Relaxed surfaces of MnNiO2 (R-3m)

Miller indices refer to the conventional cell with roughly a = 3.0 Å, c = 14.9 Å. A slab's termination, or an adsorbate's site, needn't be the most stable one. Unless it was free, the lattice is the bulk crystal's, which may come from another functional.

A (10-14) slab with OH added as an adsorbate (1 H, 8 Mn, 8 Ni and 17 O atoms, net moment 1 μB), relaxed in r2SCAN+U with the first 8 atoms held:
34
Lattice="-6.1189 0 0 -3.0595 -6.066 0 0 0 20.803" pbc="T T F"
O -7.652 -4.505 5.946
O -4.593 -4.504 5.945
Mn -6.127 -6.061 5.955
Mn -3.067 -6.062 5.957
Ni -6.122 -3.006 6.015
Ni -3.063 -3.006 6.015
O -4.589 -1.539 5.985
O -1.53 -1.539 5.985
Mn -7.655 -4.555 8.073
Mn -4.591 -4.546 8.077
O -6.133 -2.969 8.074
O -3.055 -2.968 8.073
Ni -4.591 -1.5 8.078
Ni -1.535 -1.5 8.082
O -6.131 -0.049 8.114
O -3.05 -0.046 8.116
Ni -6.146 -6.056 10.214
Ni -3.07 -6.062 10.213
O -7.671 -4.57 10.204
O -4.583 -4.581 10.211
Mn -6.115 -3.005 10.215
Mn -3.071 -3.002 10.233
O -4.592 -1.457 10.173
O -1.534 -1.455 10.322
O -6.246 -5.979 12.252
Ni -4.651 -4.635 12.274
Ni -7.613 -4.494 12.265
O -5.972 -3.112 12.297
O -2.863 -2.937 12.343
O -0.127 -0.004 12.26
Mn -4.604 -1.495 12.374
Mn -1.527 -1.469 12.417
O -1.442 -1.382 14.224
H -1.964 -2.081 14.631

A (10-14) slab with O added as an adsorbate (8 Mn, 8 Ni and 17 O atoms, net moment 2 μB), relaxed in r2SCAN+U with the first 8 atoms held:
33
Lattice="-6.1189 0 0 -3.0595 -6.066 0 0 0 20.803" pbc="T T F"
O -7.652 -4.505 5.946
O -4.593 -4.504 5.945
Mn -6.127 -6.061 5.955
Mn -3.067 -6.062 5.957
Ni -6.122 -3.006 6.015
Ni -3.063 -3.006 6.015
O -4.589 -1.539 5.985
O -1.53 -1.539 5.985
Mn -7.652 -4.554 8.085
Mn -4.593 -4.547 8.084
O -6.122 -2.981 8.069
O -3.062 -2.981 8.069
Ni -4.592 -1.495 8.08
Ni -1.533 -1.496 8.078
O -6.122 -0.03 8.114
O -3.063 -0.03 8.114
Mn -6.132 -2.985 10.201
Mn -3.053 -2.984 10.2
O -4.593 -1.457 10.192
O -1.533 -1.459 10.185
Ni -3.051 -0.012 10.217
Ni -0.015 -0.011 10.218
O -7.651 -4.604 10.262
O -4.592 -4.556 10.257
Ni -4.595 -4.628 12.294
Ni -7.655 -4.476 12.293
O -6.218 -2.964 12.31
O -2.961 -2.956 12.31
O -2.971 -0.042 12.265
O -0.091 -0.034 12.265
Mn -4.597 -1.497 12.394
Mn -1.537 -1.491 12.534
O -1.528 -1.44 14.16

A (10-14) slab with O added as an adsorbate (8 Mn, 8 Ni and 17 O atoms), relaxed in r2SCAN+U with the first 8 atoms held:
33
Lattice="-6.1189 0 0 -3.0595 -6.066 0 0 0 20.803" pbc="T T F"
O -7.652 -4.505 5.946
O -4.593 -4.504 5.945
Mn -6.127 -6.061 5.955
Mn -3.067 -6.062 5.957
Ni -6.122 -3.006 6.015
Ni -3.063 -3.006 6.015
O -4.589 -1.539 5.985
O -1.53 -1.539 5.985
Mn -7.648 -4.553 8.075
Mn -4.597 -4.552 8.074
O -6.122 -2.972 8.082
O -3.063 -2.971 8.055
Ni -4.597 -1.499 8.086
Ni -1.528 -1.499 8.086
O -6.122 -0.043 8.124
O -3.063 -0.046 8.114
Ni -6.122 -6.055 10.213
O -7.67 -4.568 10.212
O -4.574 -4.568 10.212
Mn -3.063 -2.99 10.16
O -4.573 -1.463 10.226
O -1.552 -1.463 10.225
Ni -0.004 -0.003 10.226
Mn -6.122 -2.992 10.259
O -3.063 -6.041 12.313
O -6.122 -5.925 12.26
Ni -7.594 -4.588 12.28
Ni -4.65 -4.589 12.281
O -3.063 -3.383 12.335
O -6.121 -3.036 12.358
Mn -4.634 -1.409 12.467
Mn -1.49 -1.409 12.469
O -3.062 -2.35 13.421

A (10-14) slab with O added as an adsorbate (8 Mn, 8 Ni and 17 O atoms, net moment 0.9 μB), relaxed in r2SCAN+U with the first 8 atoms held:
33
Lattice="-6.1189 0 0 -3.0595 -6.066 0 0 0 20.803" pbc="T T F"
O -7.652 -4.505 5.946
O -4.593 -4.504 5.945
Mn -6.127 -6.061 5.955
Mn -3.067 -6.062 5.957
Ni -6.122 -3.006 6.015
Ni -3.063 -3.006 6.015
O -4.589 -1.539 5.985
O -1.53 -1.539 5.985
Mn -7.649 -4.563 8.069
Mn -4.596 -4.557 8.07
O -6.127 -2.971 8.09
O -3.057 -2.97 8.113
Ni -4.594 -1.495 8.078
Ni -1.53 -1.495 8.09
O -6.128 -0.044 8.105
O -3.056 -0.044 8.102
Ni -6.123 -6.058 10.206
Ni -3.064 -6.065 10.21
O -7.659 -4.552 10.183
O -4.582 -4.551 10.185
Mn -6.125 -2.987 10.209
Mn -3.063 -2.99 10.201
O -4.584 -1.466 10.156
O -1.543 -1.471 10.236
O -6.131 -5.995 12.234
O -3.061 -5.994 12.241
O -6.107 -3.04 12.226
O -3.064 -3.038 12.182
Ni -4.597 -4.563 12.252
Ni -7.648 -4.521 12.25
Mn -4.612 -1.462 12.4
Mn -1.548 -1.457 12.516
O -1.575 -1.502 14.138

A (10-14) slab with O added as an adsorbate (8 Mn, 8 Ni and 17 O atoms, net moment 2 μB), relaxed in r2SCAN+U with the first 8 atoms held:
33
Lattice="-6.1189 0 0 -3.0595 -6.066 0 0 0 20.803" pbc="T T F"
O -7.652 -4.505 5.946
O -4.593 -4.504 5.945
Mn -6.127 -6.061 5.955
Mn -3.067 -6.062 5.957
Ni -6.122 -3.006 6.015
Ni -3.063 -3.006 6.015
O -4.589 -1.539 5.985
O -1.53 -1.539 5.985
Mn -7.651 -4.554 8.077
Mn -4.593 -4.548 8.077
O -6.124 -2.974 8.072
O -3.059 -2.973 8.068
Ni -4.597 -1.497 8.08
Ni -1.531 -1.497 8.089
O -6.126 -0.039 8.113
O -3.06 -0.04 8.115
Ni -3.067 -6.056 10.22
O -7.632 -4.582 10.22
O -4.574 -4.57 10.22
Mn -6.138 -2.993 10.219
Mn -3.063 -2.984 10.194
O -4.597 -1.454 10.193
O -1.528 -1.454 10.245
Ni -3.053 -0.014 10.207
O -3.023 -5.911 12.27
Ni -4.601 -4.607 12.273
Ni -7.648 -4.494 12.272
O -6.048 -3.167 12.317
O -2.943 -2.933 12.309
O -2.998 -0.046 12.269
Mn -4.833 -1.494 12.376
Mn -1.816 -1.473 12.615
O -1.506 -1.427 14.179

A (10-14) slab with O2H added as an adsorbate (1 H, 8 Mn, 8 Ni and 18 O atoms, net moment 1 μB), relaxed in r2SCAN+U with the first 8 atoms held:
35
Lattice="-6.1189 0 0 -3.0595 -6.066 0 0 0 20.803" pbc="T T F"
O -7.652 -4.505 5.946
O -4.593 -4.504 5.945
Mn -6.127 -6.061 5.955
Mn -3.067 -6.062 5.957
Ni -6.122 -3.006 6.015
Ni -3.063 -3.006 6.015
O -4.589 -1.539 5.985
O -1.53 -1.539 5.985
Mn -7.655 -4.556 8.074
Mn -4.591 -4.548 8.074
O -6.135 -2.967 8.069
O -3.055 -2.968 8.075
Ni -4.588 -1.499 8.084
Ni -1.538 -1.497 8.081
O -6.129 -0.051 8.111
O -3.053 -0.045 8.12
Ni -6.156 -6.064 10.235
Ni -3.062 -6.061 10.206
O -7.671 -4.572 10.206
O -4.588 -4.586 10.197
Mn -6.101 -3.002 10.189
Mn -3.073 -2.998 10.243
O -4.59 -1.455 10.187
O -1.537 -1.448 10.313
O -3.216 -6.048 12.242
O -6.243 -5.983 12.301
Ni -4.668 -4.633 12.253
Ni -7.606 -4.482 12.265
O -5.988 -3.131 12.253
O -2.851 -2.914 12.345
Mn -1.449 -1.487 12.381
Mn -4.568 -1.529 12.485
O -1.187 -1.581 14.224
O -5.896 -1.43 14.516
H -5.871 -0.501 14.789

A (10-14) slab with O2H added as an adsorbate (1 H, 8 Mn, 8 Ni and 18 O atoms, net moment 1 μB), relaxed in r2SCAN+U with the first 8 atoms held:
35
Lattice="-6.1189 0 0 -3.0595 -6.066 0 0 0 20.803" pbc="T T F"
O -7.652 -4.505 5.946
O -4.593 -4.504 5.945
Mn -6.127 -6.061 5.955
Mn -3.067 -6.062 5.957
Ni -6.122 -3.006 6.015
Ni -3.063 -3.006 6.015
O -4.589 -1.539 5.985
O -1.53 -1.539 5.985
Mn -7.655 -4.558 8.072
Mn -4.592 -4.549 8.075
O -6.133 -2.966 8.068
O -3.053 -2.967 8.077
Ni -4.589 -1.497 8.084
Ni -1.538 -1.498 8.078
O -6.135 -0.052 8.113
O -3.052 -0.048 8.121
Ni -6.137 -6.062 10.236
Ni -3.053 -6.054 10.213
O -7.657 -4.576 10.197
O -4.593 -4.582 10.202
Mn -6.111 -3.008 10.188
Mn -3.078 -2.999 10.236
O -4.593 -1.451 10.188
O -1.539 -1.451 10.337
O -6.116 -6.025 12.302
O -3.086 -5.983 12.253
Ni -4.607 -4.556 12.259
Ni -7.653 -4.522 12.257
O -6.141 -3.064 12.255
O -3.047 -3.027 12.333
Mn -1.468 -1.481 12.379
Mn -4.587 -1.505 12.455
O -1.285 -1.513 14.216
O -6.008 -1.442 14.562
H -5.936 -0.512 14.82

A (10-14) slab with O2H added as an adsorbate (1 H, 8 Mn, 8 Ni and 18 O atoms, net moment 1 μB), relaxed in r2SCAN+U with the first 8 atoms held:
35
Lattice="-6.1189 0 0 -3.0595 -6.066 0 0 0 20.803" pbc="T T F"
O -7.652 -4.505 5.946
O -4.593 -4.504 5.945
Mn -6.127 -6.061 5.955
Mn -3.067 -6.062 5.957
Ni -6.122 -3.006 6.015
Ni -3.063 -3.006 6.015
O -4.589 -1.539 5.985
O -1.53 -1.539 5.985
Mn -7.634 -4.565 8.081
Mn -4.601 -4.562 8.062
O -6.114 -2.969 8.073
Ni -4.594 -1.488 8.078
Ni -1.52 -1.488 8.083
O -6.116 -0.037 8.104
O -3.058 -0.035 8.102
O -3.057 -2.973 8.158
O -4.533 -1.461 10.142
O -1.572 -1.477 10.149
Ni -6.104 -6.054 10.233
Ni -3.063 -6.053 10.224
O -7.688 -4.526 10.202
O -4.541 -4.535 10.159
Mn -6.134 -2.974 10.22
Mn -3.045 -2.982 10.173
O -3.09 -3.018 12.001
Ni -4.587 -4.533 12.214
O -5.997 -3.007 12.24
O -6.124 -5.96 12.281
O -3.066 -5.964 12.263
Ni -7.635 -4.444 12.352
Mn -4.588 -1.406 12.352
Mn -1.489 -1.448 12.66
O -7.886 -3.824 14.303
O -1.814 -2.353 14.413
H -7.137 -4.017 14.882

A (10-14) slab with O2H added as an adsorbate (1 H, 8 Mn, 8 Ni and 18 O atoms, net moment 1 μB), relaxed in r2SCAN+U with the first 8 atoms held:
35
Lattice="-6.1189 0 0 -3.0595 -6.066 0 0 0 20.803" pbc="T T F"
O -7.652 -4.505 5.946
O -4.593 -4.504 5.945
Mn -6.127 -6.061 5.955
Mn -3.067 -6.062 5.957
Ni -6.122 -3.006 6.015
Ni -3.063 -3.006 6.015
O -4.589 -1.539 5.985
O -1.53 -1.539 5.985
Mn -7.652 -4.554 8.095
Mn -4.594 -4.553 8.079
O -6.122 -2.983 8.071
O -3.063 -2.983 8.069
Ni -4.593 -1.489 8.069
Ni -1.533 -1.492 8.086
O -6.125 -0.026 8.117
O -3.06 -0.026 8.119
O -4.594 -1.433 10.136
O -4.595 -4.618 10.247
Mn -6.142 -2.993 10.196
Mn -3.043 -2.992 10.186
O -1.534 -1.464 10.195
Ni -3.059 -0.017 10.239
Ni -0.01 -0.018 10.233
O -7.652 -4.578 10.314
Ni -4.577 -4.504 12.252
O -5.908 -2.937 12.276
O -3.262 -2.923 12.258
Mn -4.592 -1.494 12.31
O -6.021 -0.068 12.335
O -3.182 -0.063 12.349
Ni -7.659 -4.548 12.39
Mn -1.532 -1.536 12.681
O -7.767 -3.901 14.324
O -1.553 -2.436 14.469
H -7.041 -4.177 14.899

A (10-14) slab with O2H added as an adsorbate (1 H, 8 Mn, 8 Ni and 18 O atoms, net moment 1 μB), relaxed in r2SCAN+U with the first 8 atoms held:
35
Lattice="-6.1189 0 0 -3.0595 -6.066 0 0 0 20.803" pbc="T T F"
O -7.652 -4.505 5.946
O -4.593 -4.504 5.945
Mn -6.127 -6.061 5.955
Mn -3.067 -6.062 5.957
Ni -6.122 -3.006 6.015
Ni -3.063 -3.006 6.015
O -4.589 -1.539 5.985
O -1.53 -1.539 5.985
Mn -7.649 -4.55 8.067
Mn -4.594 -4.542 8.088
O -6.129 -2.968 8.073
O -3.052 -2.972 8.075
Ni -4.592 -1.505 8.075
Ni -1.533 -1.506 8.082
O -6.137 -0.046 8.113
O -3.052 -0.046 8.114
Ni -9.151 -6.053 10.192
Ni -6.116 -6.058 10.202
O -7.624 -4.558 10.194
Mn -6.106 -3.012 10.247
Mn -3.078 -3.015 10.239
O -4.592 -1.47 10.162
O -4.596 -4.57 10.254
O -1.54 -1.462 10.315
O -9.001 -5.978 12.193
O -2.954 -0.043 12.236
Ni -7.689 -4.468 12.253
Ni -4.483 -4.705 12.382
O -3.196 -3.095 12.351
O -6.367 -2.892 12.363
Mn -4.616 -1.527 12.358
Mn -1.559 -1.426 12.39
O -1.35 -1.023 14.218
O -4.451 -5.643 14.404
H -5.312 -5.547 14.835

A (10-14) slab with OH added as an adsorbate (1 H, 8 Mn, 8 Ni and 17 O atoms, net moment 1 μB), relaxed in r2SCAN+U with the first 8 atoms held:
34
Lattice="-6.1189 0 0 -3.0595 -6.066 0 0 0 20.803" pbc="T T F"
O -7.652 -4.505 5.946
O -4.593 -4.504 5.945
Mn -6.127 -6.061 5.955
Mn -3.067 -6.062 5.957
Ni -6.122 -3.006 6.015
Ni -3.063 -3.006 6.015
O -4.589 -1.539 5.985
O -1.53 -1.539 5.985
Mn -7.653 -4.538 8.103
Mn -4.591 -4.544 8.074
O -6.119 -2.985 8.074
O -3.065 -2.984 8.074
Ni -4.591 -1.504 8.088
Ni -1.533 -1.505 8.061
O -6.113 -0.024 8.117
O -3.07 -0.024 8.11
O -1.537 -1.486 10.113
O -4.584 -4.553 10.231
Mn -6.106 -2.99 10.244
O -4.594 -1.46 10.201
Ni -6.113 -0.02 10.204
Ni -3.071 -0.017 10.186
Mn -3.071 -2.998 10.256
O -7.646 -4.572 10.357
O -0.267 -0.15 12.232
O -2.85 -0.096 12.198
Ni -4.561 -4.609 12.252
Mn -1.559 -1.547 12.28
O -6.222 -2.91 12.396
O -2.983 -2.946 12.414
Ni -7.555 -4.52 12.468
Mn -4.602 -1.286 12.689
O -7.583 -5.687 14.067
H -8.361 -5.554 14.617

A (10-14) slab with O added as an adsorbate (8 Mn, 8 Ni and 17 O atoms, net moment 2 μB), relaxed in r2SCAN+U with the first 8 atoms held:
33
Lattice="-6.1189 0 0 -3.0595 -6.066 0 0 0 20.803" pbc="T T F"
O -7.652 -4.505 5.946
O -4.593 -4.504 5.945
Mn -6.127 -6.061 5.955
Mn -3.067 -6.062 5.957
Ni -6.122 -3.006 6.015
Ni -3.063 -3.006 6.015
O -4.589 -1.539 5.985
O -1.53 -1.539 5.985
Mn -7.659 -4.572 8.089
Mn -4.584 -4.571 8.061
O -3.064 -2.974 8.068
Ni -4.587 -1.488 8.073
Ni -1.539 -1.49 8.083
O -6.12 -0.039 8.108
O -3.063 -0.041 8.11
O -6.12 -2.978 8.151
O -4.643 -1.481 10.132
O -1.508 -1.48 10.141
Ni -6.102 -6.056 10.248
Ni -3.079 -6.064 10.248
O -4.607 -4.554 10.163
O -7.59 -4.523 10.216
Mn -6.127 -2.979 10.176
Mn -3.051 -2.988 10.189
O -6.032 -2.996 11.999
O -3.198 -3.012 12.149
Ni -4.586 -4.557 12.224
O -6.093 -5.987 12.305
O -3.075 -5.997 12.305
Mn -4.575 -1.373 12.336
Ni -7.677 -4.394 12.448
Mn -1.544 -1.531 12.741
O -1.693 -3.156 13.969

A (10-14) slab with O added as an adsorbate (8 Mn, 8 Ni and 17 O atoms, net moment 2 μB), relaxed in r2SCAN+U with the first 8 atoms held:
33
Lattice="-6.1189 0 0 -3.0595 -6.066 0 0 0 20.803" pbc="T T F"
O -7.652 -4.505 5.946
O -4.593 -4.504 5.945
Mn -6.127 -6.061 5.955
Mn -3.067 -6.062 5.957
Ni -6.122 -3.006 6.015
Ni -3.063 -3.006 6.015
O -4.589 -1.539 5.985
O -1.53 -1.539 5.985
Mn -7.647 -4.573 8.087
Mn -4.601 -4.572 8.064
O -6.118 -2.977 8.073
O -3.067 -2.979 8.149
Ni -4.591 -1.49 8.073
Ni -1.521 -1.489 8.083
O -6.117 -0.041 8.111
O -3.066 -0.04 8.107
O -4.494 -1.509 10.133
O -1.508 -1.46 10.133
O -4.648 -4.582 10.164
O -7.782 -4.491 10.21
Mn -6.133 -2.99 10.183
Mn -3.052 -2.975 10.18
Ni -3.037 -0.011 10.249
Ni -3.101 -6.048 10.252
O -3.162 -3.001 12.004
O -6.007 -3.013 12.132
Ni -4.614 -4.561 12.22
O -6.122 -6.002 12.311
O -3.1 -5.989 12.308
Mn -4.616 -1.377 12.34
Ni -7.644 -4.385 12.47
Mn -1.527 -1.535 12.768
O -7.489 -3.157 13.976

A (10-14) slab with O added as an adsorbate (8 Mn, 8 Ni and 17 O atoms, net moment 1.4 μB), relaxed in r2SCAN+U with the first 8 atoms held:
33
Lattice="-6.1189 0 0 -3.0595 -6.066 0 0 0 20.803" pbc="T T F"
O -7.652 -4.505 5.946
O -4.593 -4.504 5.945
Mn -6.127 -6.061 5.955
Mn -3.067 -6.062 5.957
Ni -6.122 -3.006 6.015
Ni -3.063 -3.006 6.015
O -4.589 -1.539 5.985
O -1.53 -1.539 5.985
Mn -7.652 -4.553 8.092
Mn -4.593 -4.553 8.073
O -6.121 -2.979 8.095
O -3.064 -2.979 8.095
Ni -4.592 -1.495 8.08
Ni -1.533 -1.496 8.078
O -6.122 -0.031 8.112
O -3.062 -0.031 8.111
Ni -6.124 -6.06 10.212
Ni -3.061 -6.059 10.212
O -4.592 -4.567 10.228
Mn -6.128 -3.011 10.217
Mn -3.057 -3.011 10.217
O -4.593 -1.452 10.157
O -1.533 -1.472 10.156
O -7.652 -4.56 10.284
Ni -4.592 -4.548 12.281
O -6.055 -2.935 12.273
O -3.13 -2.935 12.273
O -3.005 -0.031 12.266
O -0.063 -0.032 12.266
Mn -1.534 -1.511 12.352
Mn -4.592 -1.436 12.358
Ni -7.651 -4.548 12.457
O -7.654 -4.556 14.26

A (10-14) slab with O2H added as an adsorbate (1 H, 8 Mn, 8 Ni and 18 O atoms, net moment 1 μB), relaxed in r2SCAN+U with the first 8 atoms held:
35
Lattice="-6.1189 0 0 -3.0595 -6.066 0 0 0 20.803" pbc="T T F"
O -7.652 -4.505 5.946
O -4.593 -4.504 5.945
Mn -6.127 -6.061 5.955
Mn -3.067 -6.062 5.957
Ni -6.122 -3.006 6.015
Ni -3.063 -3.006 6.015
O -4.589 -1.539 5.985
O -1.53 -1.539 5.985
Mn -7.63 -4.56 8.077
Mn -4.613 -4.561 8.08
O -6.123 -2.969 8.069
Ni -4.604 -1.498 8.081
Ni -1.523 -1.497 8.077
O -6.121 -0.036 8.098
O -3.064 -0.041 8.11
O -3.061 -2.984 8.16
O -4.553 -1.484 10.143
O -1.59 -1.489 10.135
Ni -6.127 -6.047 10.241
Ni -3.057 -6.047 10.176
O -7.667 -4.533 10.208
O -4.55 -4.521 10.208
Mn -3.058 -2.997 10.166
Mn -6.112 -3.024 10.285
O -3.046 -2.966 12.001
O -9.168 -6.052 12.163
O -6.137 -6.025 12.296
Mn -1.514 -1.42 12.339
Ni -7.71 -4.543 12.38
Ni -4.53 -4.54 12.446
O -6.158 -2.975 12.352
Mn -4.614 -1.475 12.384
O -2.445 -4.555 14.293
O -3.906 -4.271 14.273
H -2.154 -3.887 14.926

A (10-14) slab with O2H added as an adsorbate (1 H, 8 Mn, 8 Ni and 18 O atoms, net moment 1 μB), relaxed in r2SCAN+U with the first 8 atoms held:
35
Lattice="-6.1189 0 0 -3.0595 -6.066 0 0 0 20.803" pbc="T T F"
O -7.652 -4.505 5.946
O -4.593 -4.504 5.945
Mn -6.127 -6.061 5.955
Mn -3.067 -6.062 5.957
Ni -6.122 -3.006 6.015
Ni -3.063 -3.006 6.015
O -4.589 -1.539 5.985
O -1.53 -1.539 5.985
Mn -7.637 -4.564 8.067
Mn -4.604 -4.566 8.082
O -6.123 -2.973 8.071
Ni -4.601 -1.493 8.084
Ni -1.523 -1.493 8.078
O -6.119 -0.038 8.106
O -3.064 -0.04 8.103
O -3.061 -2.98 8.158
O -4.54 -1.489 10.149
O -1.573 -1.469 10.133
Ni -6.124 -6.055 10.228
Ni -3.053 -6.052 10.221
O -7.69 -4.536 10.174
O -4.549 -4.534 10.21
Mn -6.101 -2.998 10.233
Mn -3.065 -2.989 10.175
O -3.021 -2.997 12.005
Ni -7.644 -4.542 12.248
O -9.137 -6.006 12.257
O -6.131 -6 12.276
O -6.231 -2.987 12.263
Mn -1.524 -1.397 12.335
Ni -4.587 -4.483 12.426
Mn -4.615 -1.497 12.545
O -4.256 -4.063 14.286
O -4.274 -2.585 14.418
H -4.871 -2.488 15.169

A (10-14) slab with O2H added as an adsorbate (1 H, 8 Mn, 8 Ni and 18 O atoms), relaxed in r2SCAN+U with the first 8 atoms held:
35
Lattice="-6.1189 0 0 -3.0595 -6.066 0 0 0 20.803" pbc="T T F"
O -7.652 -4.505 5.946
O -4.593 -4.504 5.945
Mn -6.127 -6.061 5.955
Mn -3.067 -6.062 5.957
Ni -6.122 -3.006 6.015
Ni -3.063 -3.006 6.015
O -4.589 -1.539 5.985
O -1.53 -1.539 5.985
Mn -7.666 -4.555 8.086
Mn -4.579 -4.554 8.08
O -6.121 -2.98 8.125
O -3.063 -2.97 8.081
Ni -4.585 -1.494 8.075
Ni -1.539 -1.498 8.076
O -6.123 -0.038 8.118
O -3.062 -0.031 8.099
O -4.608 -1.464 10.14
O -1.513 -1.476 10.147
Ni -6.121 -6.054 10.171
Ni -3.064 -6.046 10.235
Mn -6.123 -3.003 10.174
O -4.599 -4.551 10.258
O -7.647 -4.549 10.265
Mn -3.058 -3.03 10.264
O -6.091 -2.904 12.138
O -3.054 -0.063 12.175
Mn -1.545 -1.483 12.342
Mn -4.582 -1.445 12.311
O -0.019 -0.008 12.308
Ni -4.677 -4.551 12.387
Ni -7.575 -4.55 12.447
O -3.103 -2.942 12.353
O -5.514 -4.617 14.306
O -6.995 -4.506 14.295
H -5.293 -3.877 14.885

A (10-14) slab with O2H added as an adsorbate (1 H, 8 Mn, 8 Ni and 18 O atoms, net moment 1 μB), relaxed in r2SCAN+U with the first 8 atoms held:
35
Lattice="-6.1189 0 0 -3.0595 -6.066 0 0 0 20.803" pbc="T T F"
O -7.652 -4.505 5.946
O -4.593 -4.504 5.945
Mn -6.127 -6.061 5.955
Mn -3.067 -6.062 5.957
Ni -6.122 -3.006 6.015
Ni -3.063 -3.006 6.015
O -4.589 -1.539 5.985
O -1.53 -1.539 5.985
Mn -7.652 -4.54 8.095
Mn -4.594 -4.544 8.075
O -6.129 -2.986 8.075
O -3.055 -2.988 8.074
Ni -4.592 -1.498 8.082
Ni -1.534 -1.503 8.065
O -6.112 -0.018 8.109
O -3.074 -0.018 8.113
O -1.536 -1.481 10.125
O -4.591 -4.559 10.233
Mn -6.115 -3.006 10.247
Mn -3.074 -3.001 10.244
O -4.592 -1.441 10.162
Ni -3.053 -0.01 10.208
Ni -0.01 -0.013 10.193
O -7.649 -4.585 10.356
O -0.156 -0.091 12.228
Ni -7.671 -4.687 12.332
Ni -4.578 -4.558 12.287
Mn -1.531 -1.551 12.304
O -2.886 -0.079 12.261
O -6.088 -2.876 12.35
O -3.126 -2.855 12.35
Mn -4.605 -1.419 12.469
O -7.763 -4.843 14.126
O -4.62 -0.197 14.452
H -3.735 -0.233 14.836

A (10-14) slab with O2H added as an adsorbate (1 H, 8 Mn, 8 Ni and 18 O atoms, net moment 1 μB), relaxed in r2SCAN+U with the first 8 atoms held:
35
Lattice="-6.1189 0 0 -3.0595 -6.066 0 0 0 20.803" pbc="T T F"
O -7.652 -4.505 5.946
O -4.593 -4.504 5.945
Mn -6.127 -6.061 5.955
Mn -3.067 -6.062 5.957
Ni -6.122 -3.006 6.015
Ni -3.063 -3.006 6.015
O -4.589 -1.539 5.985
O -1.53 -1.539 5.985
Mn -7.653 -4.544 8.098
Mn -4.594 -4.546 8.078
O -6.119 -2.983 8.074
O -3.066 -2.984 8.074
Ni -4.592 -1.501 8.088
Ni -1.534 -1.502 8.064
O -6.117 -0.027 8.115
O -3.069 -0.026 8.116
O -1.539 -1.472 10.122
Mn -6.121 -3.008 10.233
Mn -3.066 -3.008 10.231
O -4.592 -1.464 10.201
Ni -6.118 -0.017 10.201
Ni -3.069 -0.013 10.209
O -7.651 -4.587 10.333
O -4.592 -4.56 10.254
O -0.201 -0.118 12.237
Ni -4.575 -4.635 12.284
Mn -1.538 -1.529 12.301
O -2.867 -0.094 12.26
Ni -7.645 -4.532 12.45
O -6.234 -2.907 12.361
O -2.975 -2.903 12.362
Mn -4.602 -1.436 12.541
O -7.764 -4.936 14.311
O -4.693 -0.342 14.458
H -3.959 -0.44 15.078

A (10-14) slab with O2H added as an adsorbate (1 H, 8 Mn, 8 Ni and 18 O atoms, net moment 1 μB), relaxed in r2SCAN+U with the first 8 atoms held:
35
Lattice="-6.1189 0 0 -3.0595 -6.066 0 0 0 20.803" pbc="T T F"
O -7.652 -4.505 5.946
O -4.593 -4.504 5.945
Mn -6.127 -6.061 5.955
Mn -3.067 -6.062 5.957
Ni -6.122 -3.006 6.015
Ni -3.063 -3.006 6.015
O -4.589 -1.539 5.985
O -1.53 -1.539 5.985
Mn -7.659 -4.548 8.093
Mn -4.586 -4.547 8.09
O -6.122 -2.987 8.066
O -3.063 -2.983 8.079
Ni -4.589 -1.497 8.068
Ni -1.535 -1.5 8.082
O -6.129 -0.026 8.127
O -3.056 -0.02 8.11
O -4.588 -1.455 10.12
Ni -9.172 -6.065 10.242
Mn -6.127 -3.022 10.182
O -1.533 -1.475 10.178
Ni -3.062 -0.011 10.187
O -7.661 -4.564 10.327
O -4.584 -4.599 10.333
Mn -3.064 -3.037 10.261
O -3.13 -0.148 12.215
O -5.986 -2.804 12.264
Mn -4.588 -1.479 12.309
O -5.981 -0.083 12.328
Ni -4.724 -4.471 12.414
O -3.262 -2.898 12.392
Mn -1.53 -1.512 12.362
Ni -7.572 -4.67 12.47
O -5.528 -4.651 14.319
O -7.008 -4.5 14.303
H -5.299 -3.919 14.904

A (10-14) slab (8 Mn, 8 Ni and 16 O atoms), relaxed in r2SCAN+U with the first 8 atoms held:
32
Lattice="-6.1189 0 0 -3.0595 -6.066 0 0 0 20.803" pbc="T T F"
O -7.652 -4.505 5.946
O -4.593 -4.504 5.945
Mn -6.127 -6.061 5.955
Mn -3.067 -6.062 5.957
Ni -6.122 -3.006 6.015
Ni -3.063 -3.006 6.015
O -4.589 -1.539 5.985
O -1.53 -1.539 5.985
Mn -7.652 -4.55 8.075
Mn -4.593 -4.55 8.075
O -6.122 -2.977 8.074
O -3.063 -2.977 8.074
Ni -4.592 -1.499 8.08
Ni -1.533 -1.499 8.08
O -6.122 -0.036 8.119
O -3.063 -0.036 8.118
Ni -6.122 -6.055 10.222
Ni -3.062 -6.056 10.223
O -7.652 -4.577 10.23
O -4.592 -4.578 10.229
Mn -6.122 -3.005 10.228
Mn -3.063 -3.006 10.227
O -4.592 -1.452 10.186
O -1.533 -1.452 10.185
O -6.12 -6.014 12.319
O -3.061 -6.015 12.319
Ni -7.652 -4.548 12.29
Ni -4.592 -4.55 12.289
Mn -4.59 -1.494 12.345
Mn -1.535 -1.493 12.346
O -6.123 -3.049 12.358
O -3.064 -3.05 12.358
